SbBTe (R-3m)

SbBTe was modelled from NbBSe (R-3m; itself a constructed crystal) by replacing Nb by Sb, then replacing Se by Te.

We optimised the atoms and lattice with plane-wave r2SCAN+rVV10 in our DFT code, keeping the symmetry. We then ran the hybrid HISS (our DFT code) on the result. For comparison we relaxed it with rVV10 (our DFT code).

Computing times, on virtual CPUs of a shared Intel Xeon server
Method | k-points | One run
r2SCAN+rVV10 (our DFT code) | 11×11×11 | 6.1 min on 2 CPUs
rVV10 (our DFT code) | 11×11×11 | 4.2 min on 1 CPU
mBEEF (VASP) | 11×11×11 | not given
r2SCAN (our DFT code) | 11×11×11 | 3.1 min on 1 CPU
HSE06 (our DFT code) | 9×9×9 | 2.1 min on 12 CPUs
HISS (our DFT code) | 9×9×9 | 2.2 min on 12 CPUs
One run is the wall time to compute the 6-atom cell from scratch, at fixed geometry with those k-points, plus any analysis of its bands, orbitals and charges, which differs between methods.

The cell's proportions changed by 47% as it relaxed. A machine-learned potential finds that this structure, once disturbed, distorts and gains at least 125 meV per atom. HISS tends to make a metal's bands too wide and its moments too large, so a GGA is often nearer to measurement. HISS is a doubly range-separated hybrid on PBE, with exact exchange only at middle range. The density of states is a broadened average over interpolated bands, and can be 20% or more from the value at the Fermi level itself.

Formation energy (eV/atom): r2SCAN+rVV10 gives 0.559, rVV10 gives 0.560
Volume per atom (Å³): r2SCAN+rVV10 gives 21.21, rVV10 gives 22.18
Density of states at E_F (states/eV per atom): r2SCAN+rVV10 gives 0.39, rVV10 gives 0.49, HISS gives 0.32

It has no band gap in r2SCAN+rVV10, and the states at the Fermi level are mainly Te p and Sb p. It has none in HSE06 or HISS either.

At 0 K, r2SCAN+rVV10 finds a vibration that is very soft or unstable. In r2SCAN+rVV10 it is unstable against its elements.

The crystal is trigonal (R-3m). Its primitive cell in POSCAR format:
SbBTe
1.0
1.582 2.7401 0
1.582 -2.7401 0
-1.582 0.9134 -14.6752
B Te Sb
2 2 2
Direct
0.6671 0.3342 0.0013
0.3329 0.6658 0.9987
0.7895 0.579 0.3685
0.2105 0.421 0.6315
0.9519 0.9038 0.8558
0.0481 0.0962 0.1442